Relaxed structures: Im-3m Ra(110) on Cmc21 Si2N2O(110)

4 cells of Ra(110) on 3 of Si2N2O(110), with [001] along [1-10]; the film is strained by +0.4% and −1.0% in the plane and +0.2% along its normal. The learned potential PET-MAD placed the film on the substrate, for up to three pairs of terminations. DFT then relaxed up to 6 Å on each side of the interface, with the rest of the substrate held and the rest of the film rigid, and the same atoms of each slab alone.

The interface (N48O24Ra16Si48), relaxed in r2SCAN+rVV10:
136
Lattice="0 5.2174 0 -14.5465 0 0 0 0 44.8" pbc="T T F"
N -13.819 2.259 7.3
N -8.97 2.259 7.3
N -4.121 2.259 7.3
Si -12.316 2.621 7.716
Si -7.467 2.621 7.716
Si -2.618 2.621 7.716
O -11.732 4.103 7.826
O -6.883 4.103 7.826
O -2.034 4.103 7.826
N -11.366 1.462 8.458
N -6.517 1.462 8.458
N -1.668 1.462 8.458
Si -14.519 1.683 8.7
Si -9.67 1.683 8.7
Si -4.821 1.683 8.7
Si -12.12 0.007 8.979
Si -7.272 0.007 8.979
Si -2.423 0.007 8.979
N -13.802 0.19 9.267
N -8.953 0.19 9.267
N -4.104 0.19 9.267
O -14.326 2.77 9.934
O -9.477 2.77 9.934
O -4.628 2.77 9.934
Si -9.701 4.314 10.385
Si -4.852 4.314 10.385
Si -0.003 4.314 10.385
N -11.379 4.71 10.443
N -6.53 4.71 10.443
N -1.681 4.71 10.443
N -13.799 4.506 11.924
N -8.95 4.506 11.924
N -4.102 4.506 11.924
Si -12.126 4.879 11.987
Si -7.277 4.879 11.987
Si -2.429 4.879 11.987
O -11.867 1.174 12.518
O -7.019 1.174 12.518
O -2.17 1.174 12.518
N -11.373 3.775 13.078
N -6.524 3.775 13.078
N -1.675 3.775 13.078
Si -9.699 4.005 13.394
Si -4.85 4.005 13.394
Si -0.001 4.005 13.394
Si -12.123 2.328 13.632
Si -7.274 2.328 13.632
Si -2.425 2.328 13.632
N -13.797 2.558 13.948
N -8.948 2.558 13.948
N -4.1 2.558 13.948
O -14.292 5.16 14.508
O -9.443 5.16 14.508
O -4.594 5.16 14.508
Si -9.699 1.455 15.044
Si -4.85 1.455 15.044
Si -0.001 1.455 15.044
N -11.373 1.84 15.109
N -6.524 1.84 15.109
N -1.675 1.84 15.109
N -13.797 1.605 16.586
N -8.948 1.605 16.586
N -4.1 1.605 16.586
Si -12.123 1.991 16.651
Si -7.274 1.991 16.651
Si -2.425 1.991 16.651
O -11.867 3.503 17.186
O -7.019 3.503 17.186
O -2.17 3.503 17.186
N -11.373 0.887 17.747
N -6.524 0.887 17.747
N -1.675 0.887 17.747
Si -9.699 1.118 18.062
Si -4.85 1.118 18.062
Si -0.001 1.118 18.062
Si -12.123 4.658 18.3
Si -7.274 4.658 18.3
Si -2.425 4.658 18.3
N -13.797 4.888 18.616
N -8.948 4.888 18.616
N -4.1 4.888 18.616
O -14.292 2.272 19.177
O -9.443 2.272 19.177
O -4.594 2.272 19.177
Si -9.701 3.785 19.707
Si -4.852 3.784 19.708
Si -0.005 3.783 19.71
N -11.377 4.163 19.78
N -6.528 4.154 19.773
N -1.679 4.163 19.78
N -8.954 3.966 21.246
N -4.108 3.967 21.25
N -13.806 3.948 21.255
Si -12.133 4.349 21.315
Si -7.279 4.367 21.305
Si -2.434 4.366 21.314
O -7.055 0.697 21.739
O -11.94 0.671 21.795
O -2.227 0.69 21.777
N -11.387 3.28 22.471
N -6.544 3.307 22.473
N -1.698 3.298 22.477
Si -9.684 3.467 22.718
Si -4.843 3.5 22.731
Si -0.003 3.493 22.738
Si -12.105 1.752 23.005
Si -7.244 1.758 22.965
Si -2.415 1.764 22.994
N -8.921 2.05 23.295
N -4.08 2.095 23.345
N -13.764 2.105 23.383
O -9.415 4.605 23.897
O -14.308 4.664 23.891
O -4.592 4.65 23.905
N -6.543 1.3 24.419
N -1.7 1.313 24.449
Si -9.672 0.997 24.522
N -11.358 1.292 24.451
Si -0.029 1.041 24.602
Si -4.863 1.054 24.595
Ra -12.21 3.942 25.435
Ra -7.197 3.948 25.514
Ra -2.501 3.932 25.52
Ra -9.973 1.329 27.862
Ra -14.454 1.269 28.443
Ra -3.138 3.911 30.588
Ra -7.03 1.299 30.798
Ra -11.312 3.909 30.896
Ra -10.871 1.305 34.348
Ra -3.598 1.305 34.348
Ra -14.507 3.914 34.348
Ra -7.234 3.914 34.348
Ra -14.002 1.307 38.07
Ra -6.729 1.307 38.07
Ra -10.365 3.915 38.07
Ra -3.092 3.915 38.07

The strained slab of Im-3m Ra(110) alone (Ra16), relaxed in r2SCAN+rVV10:
16
Lattice="0 5.2174 0 -14.5465 0 0 0 0 25.6" pbc="T T F"
Ra -10.483 1.357 7.212
Ra -3.212 1.358 7.222
Ra -14.119 3.966 7.224
Ra -6.847 3.967 7.228
Ra -7.351 1.352 10.943
Ra -0.08 1.353 10.935
Ra -10.993 3.961 10.932
Ra -3.715 3.961 10.94
Ra -11.003 1.343 14.666
Ra -3.73 1.343 14.666
Ra -7.367 3.952 14.666
Ra -0.093 3.952 14.666
Ra -14.135 1.345 18.388
Ra -6.861 1.345 18.388
Ra -10.498 3.953 18.388
Ra -3.225 3.953 18.388
